Relaxed crystal structures

NaLa12Sn2VO24 (R3), relaxed in r2SCAN:
{"group": "R3", "cell": {"a": 10.255, "c": 22.616}, "sites": [["V", "3a", 0, 0, -0.0001], ["Sn", "3a", 0, 0, 0.2553], ["Sn", "3a", 0, 0, 0.4987], ["Na", "3a", 0, 0, 0.7494], ["La", "9b", 0.9621, 0.7389, 0.1004], ["La", "9b", 0.957, 0.7337, 0.6019], ["La", "9b", 0.0482, 0.2735, 0.3995], ["La", "9b", 0.0356, 0.2609, 0.8991], ["O", "9b", 0.023, 0.16, 0.0472], ["O", "9b", 0.978, 0.837, 0.9479], ["O", "9b", 0.0323, 0.1773, 0.5535], ["O", "9b", 0.9688, 0.8196, 0.4447], ["O", "9b", 0.9688, 0.7935, 0.2066], ["O", "9b", 0.0406, 0.2666, 0.2986], ["O", "9b", 0.9703, 0.7612, 0.7029], ["O", "9b", 0.0451, 0.2447, 0.7968]]}

KLa12Sn2VO24 (R3), relaxed in r2SCAN:
{"group": "R3", "cell": {"a": 10.367, "c": 22.448}, "sites": [["V", "3a", 0, 0, -0.003], ["Sn", "3a", 0, 0, 0.2564], ["Sn", "3a", 0, 0, 0.5021], ["K", "3a", 0, 0, 0.7486], ["La", "9b", 0.9641, 0.7464, 0.0998], ["La", "9b", 0.9557, 0.7293, 0.6008], ["La", "9b", 0.0479, 0.2655, 0.4001], ["La", "9b", 0.0353, 0.2636, 0.8997], ["O", "9b", 0.0234, 0.1581, 0.0434], ["O", "9b", 0.9785, 0.8378, 0.9435], ["O", "9b", 0.0329, 0.1764, 0.5568], ["O", "9b", 0.9674, 0.8197, 0.448], ["O", "9b", 0.9699, 0.7985, 0.2069], ["O", "9b", 0.0412, 0.2655, 0.2988], ["O", "9b", 0.9685, 0.7455, 0.703], ["O", "9b", 0.0485, 0.2614, 0.7959]]}

La12GaSn2VO24 (R-3), relaxed in r2SCAN:
{"group": "R-3", "cell": {"a": 10.265, "c": 22.263}, "sites": [["V", "3a", 0, 0, 0], ["Ga", "3b", 0, 0, 0.5], ["Sn", "6c", 0, 0, 0.2425], ["La", "18f", 0.9569, 0.7344, 0.1003], ["La", "18f", 0.0347, 0.2526, 0.3998], ["O", "18f", 0.0302, 0.1651, 0.0489], ["O", "18f", 0.0231, 0.1728, 0.5553], ["O", "18f", 0.9599, 0.7251, 0.2023], ["O", "18f", 0.034, 0.2026, 0.2919]]}

La18InSn4VO36 (P3), relaxed in r2SCAN:
{"group": "P3", "cell": {"a": 10.299, "c": 11.316}, "sites": [["V", "1a", 0, 0, -0.0021], ["Sn", "1a", 0, 0, 0.5108], ["In", "1c", "2/3", "1/3", 0.331], ["Sn", "1c", "2/3", "1/3", 0.8424], ["Sn", "1b", "1/3", "2/3", 0.6658], ["Sn", "1b", "1/3", "2/3", 0.1584], ["La", "3d", 0.0333, 0.2558, 0.1999], ["La", "3d", 0.9657, 0.7388, 0.8007], ["La", "3d", 0.7105, 0.5954, 0.5362], ["La", "3d", 0.6172, 0.0651, 0.1334], ["La", "3d", 0.378, 0.9343, 0.8687], ["La", "3d", 0.296, 0.4024, 0.4642], ["O", "3d", 0.0214, 0.1609, 0.8986], ["O", "3d", 0.9786, 0.84, 0.0973], ["O", "3d", 0.0317, 0.2069, 0.4118], ["O", "3d", 0.9595, 0.7392, 0.598], ["O", "3d", 0.7035, 0.5218, 0.2177], ["O", "3d", 0.6326, 0.1481, 0.4454], ["O", "3d", 0.6989, 0.5424, 0.7469], ["O", "3d", 0.6268, 0.0691, 0.9319], ["O", "3d", 0.3592, 0.8442, 0.5565], ["O", "3d", 0.3019, 0.4907, 0.7763], ["O", "3d", 0.3644, 0.9208, 0.0698], ["O", "3d", 0.2949, 0.4494, 0.2546]]}

KLa12BiSn2O24 (R3), relaxed in r2SCAN:
{"group": "R3", "cell": {"a": 10.356, "c": 23.056}, "sites": [["Bi", "3a", 0, 0, -0.0017], ["Sn", "3a", 0, 0, 0.2444], ["Sn", "3a", 0, 0, 0.5034], ["K", "3a", 0, 0, 0.75], ["La", "9b", 0.958, 0.7295, 0.1024], ["La", "9b", 0.9637, 0.7334, 0.6024], ["La", "9b", 0.038, 0.2559, 0.3973], ["La", "9b", 0.0414, 0.2736, 0.8951], ["O", "9b", 0.0315, 0.1792, 0.0528], ["O", "9b", 0.9676, 0.8241, 0.9426], ["O", "9b", 0.023, 0.1731, 0.5591], ["O", "9b", 0.9737, 0.8278, 0.4477], ["O", "9b", 0.9578, 0.73, 0.2015], ["O", "9b", 0.0305, 0.2018, 0.2916], ["O", "9b", 0.9557, 0.7434, 0.7028], ["O", "9b", 0.0332, 0.256, 0.7961]]}

LiLa12Sn2VO24 (R3), relaxed in r2SCAN:
{"group": "R3", "cell": {"a": 10.169, "c": 22.804}, "sites": [["V", "3a", 0, 0, 0.0015], ["Sn", "3a", 0, 0, 0.2424], ["Sn", "3a", 0, 0, 0.4993], ["Li", "3a", 0, 0, 0.7324], ["La", "9b", 0.9536, 0.7263, 0.1004], ["La", "9b", 0.9656, 0.7386, 0.6028], ["La", "9b", 0.0393, 0.2653, 0.3964], ["La", "9b", 0.0399, 0.2623, 0.8974], ["O", "9b", 0.0281, 0.1659, 0.0493], ["O", "9b", 0.9716, 0.8356, 0.952], ["O", "9b", 0.023, 0.1746, 0.5558], ["O", "9b", 0.975, 0.8256, 0.4431], ["O", "9b", 0.9574, 0.7238, 0.2014], ["O", "9b", 0.0314, 0.2037, 0.2911], ["O", "9b", 0.9625, 0.776, 0.7034], ["O", "9b", 0.0316, 0.2491, 0.7973]]}

La12YSn2VO24 (R-3), relaxed in r2SCAN:
{"group": "R-3", "cell": {"a": 10.141, "c": 23.2}, "sites": [["V", "3a", 0, 0, 0], ["Y", "3b", 0, 0, 0.5], ["Sn", "6c", 0, 0, 0.2418], ["La", "18f", 0.9592, 0.7374, 0.1034], ["La", "18f", 0.0313, 0.2577, 0.3931], ["O", "18f", 0.0297, 0.1655, 0.0477], ["O", "18f", 0.0242, 0.1806, 0.5653], ["O", "18f", 0.9639, 0.714, 0.2016], ["O", "18f", 0.0285, 0.1967, 0.2896]]}

NaLa12Sn2VO24 (R3), relaxed in r2SCAN:
{"group": "R3", "cell": {"a": 10.142, "c": 22.544}, "sites": [["Na", "3a", 0, 0, 0], ["La", "9b", 0.0402, 0.2648, 0.6499], ["La", "9b", 0.04, 0.2684, 0.1488], ["La", "9b", 0.0978, 0.7073, 0.518], ["La", "9b", 0.1156, 0.7076, 0.0135], ["Sn", "3a", 0, 0, 0.4986], ["Sn", "3a", 0, 0, 0.7549], ["V", "3a", 0, 0, 0.2441], ["O", "9b", 0.0243, 0.1899, 0.5466], ["O", "9b", 0.026, 0.1772, 0.811], ["O", "9b", 0.0264, 0.1776, 0.2962], ["O", "9b", 0.041, 0.2434, 0.0482], ["O", "9b", 0.1306, 0.708, 0.6173], ["O", "9b", 0.1683, 0.6915, 0.1181], ["O", "9b", 0.1774, 0.1518, 0.1887], ["O", "9b", 0.1792, 0.1517, 0.7011]]}

NaLa12Sn2VO24 (R-3), relaxed in r2SCAN:
{"group": "R-3", "cell": {"a": 10.077, "c": 22.936}, "sites": [["V", "3a", 0, 0, 0], ["Na", "3b", 0, 0, 0.5], ["Sn", "6c", 0, 0, 0.2561], ["La", "18f", 0.0395, 0.2615, 0.1478], ["La", "18f", 0.9567, 0.7198, 0.3536], ["O", "18f", 0.0257, 0.1915, 0.0465], ["O", "18f", 0.9723, 0.8214, 0.2018], ["O", "18f", 0.0256, 0.1765, 0.3117], ["O", "18f", 0.9611, 0.7539, 0.4523]]}

NaLa12Sn2VO24 (P1), relaxed in r2SCAN:
{"group": "P1", "cell": {"a": 9.626, "b": 9.58, "c": 9.599, "alpha": 64.62, "beta": 64.27, "gamma": 64.79}, "sites": [["V", "1a", 0.0022, 0.0006, 1.0008], ["Sn", "1a", 0.2157, 0.2698, 0.233], ["Sn", "1a", 0.5005, 0.5, 0.4995], ["Na", "1a", 0.7463, 0.7496, 0.7504], ["La", "1a", 0.0572, 0.8733, 0.3718], ["La", "1a", 0.3698, 0.0554, 0.8751], ["La", "1a", 0.8722, 0.3671, 0.0548], ["La", "1a", 0.5649, 0.3773, 0.8621], ["La", "1a", 0.8635, 0.5706, 0.3722], ["La", "1a", 0.3795, 0.8702, 0.5583], ["La", "1a", 0.4376, 0.6204, 0.1344], ["La", "1a", 0.1328, 0.4376, 0.6204], ["La", "1a", 0.6243, 0.1306, 0.4402], ["La", "1a", 0.9376, 0.1193, 0.6371], ["La", "1a", 0.6347, 0.9419, 0.1197], ["La", "1a", 0.1218, 0.6415, 0.9293], ["O", "1a", 0.0772, 0.188, 0.8843], ["O", "1a", 0.889, 0.0743, 0.1877], ["O", "1a", 0.1848, 0.8832, 0.0763], ["O", "1a", 0.9229, 0.812, 0.1113], ["O", "1a", 0.1145, 0.9263, 0.8153], ["O", "1a", 0.8186, 0.1161, 0.9252], ["O", "1a", 0.5828, 0.7041, 0.3791], ["O", "1a", 0.3808, 0.5823, 0.7064], ["O", "1a", 0.7085, 0.382, 0.5784], ["O", "1a", 0.4148, 0.2986, 0.6182], ["O", "1a", 0.6219, 0.4188, 0.2943], ["O", "1a", 0.2961, 0.6179, 0.4186], ["O", "1a", 0.316, 0.4715, 0.083], ["O", "1a", 0.0839, 0.3275, 0.461], ["O", "1a", -0.0036, 0.4512, 0.1624], ["O", "1a", 0.1553, 0.9691, 0.4802], ["O", "1a", 0.4822, 0.1589, 0.9622], ["O", "1a", 0.4983, 0.0619, 0.3286], ["O", "1a", 0.663, 0.5014, 0.944], ["O", "1a", 0.9418, 0.6608, 0.5035], ["O", "1a", 0.5032, 0.9406, 0.6674], ["O", "1a", 0.8305, 0.0035, 0.5577], ["O", "1a", 0.5476, 0.8278, 0.0113], ["O", "1a", 0.0045, 0.554, 0.8309]]}

NaLa12Sn2VO24 (P1), relaxed in r2SCAN:
{"group": "P1", "cell": {"a": 9.356, "b": 9.446, "c": 9.425, "alpha": 65.81, "beta": 65.77, "gamma": 65.89}, "sites": [["Na", "1a", -0.0003, 0.0013, -0.0012], ["La", "1a", 0.0276, 0.8204, 0.6871], ["La", "1a", 0.2283, 0.4291, 0.9369], ["La", "1a", 0.2368, 0.2263, 0.6294], ["La", "1a", 0.3048, 0.9883, 0.2071], ["La", "1a", 0.4106, 0.7412, 0.9305], ["La", "1a", 0.4893, 0.5202, 0.5047], ["La", "1a", 0.4938, 0.3102, 0.2024], ["La", "1a", 0.6262, 0.1185, 0.8139], ["La", "1a", 0.7496, 0.7305, 0.1197], ["La", "1a", 0.7535, 0.9317, 0.4166], ["La", "1a", 0.815, 0.5157, 0.6859], ["La", "1a", 0.9326, 0.2543, 0.4189], ["Sn", "1a", 0.1206, 0.6191, 0.3173], ["Sn", "1a", 0.8653, 0.3583, 0.0549], ["V", "1a", 0.3875, 0.8766, 0.5619], ["O", "1a", 0.0468, 0.4055, 0.4666], ["O", "1a", 0.0711, 0.2443, 0.1421], ["O", "1a", 0.1769, 0.0087, 0.482], ["O", "1a", 0.1968, 0.8233, 0.175], ["O", "1a", 0.2614, 0.9488, 0.7609], ["O", "1a", 0.259, 0.5357, 0.1081], ["O", "1a", 0.3034, 0.6608, 0.7019], ["O", "1a", 0.332, 0.4756, 0.3924], ["O", "1a", 0.3849, 0.3007, 0.7239], ["O", "1a", 0.4354, 0.2062, 0.0516], ["O", "1a", 0.4677, 0.0841, 0.4411], ["O", "1a", 0.4963, 0.7994, 0.3594], ["O", "1a", 0.5255, 0.884, 0.9908], ["O", "1a", 0.5855, 0.7586, 0.6411], ["O", "1a", 0.6528, 0.488, 0.9731], ["O", "1a", 0.7096, 0.3644, 0.6272], ["O", "1a", 0.7373, 0.4453, 0.2627], ["O", "1a", 0.7804, 0.159, 0.1793], ["O", "1a", 0.8113, 0.0372, 0.57], ["O", "1a", 0.8548, 0.9311, 0.9006], ["O", "1a", 0.8995, 0.7314, 0.2656], ["O", "1a", 0.9449, 0.5716, 0.9331], ["O", "1a", 0.9873, 0.7013, 0.5274], ["O", "1a", 0.9908, 0.2934, 0.8438]]}
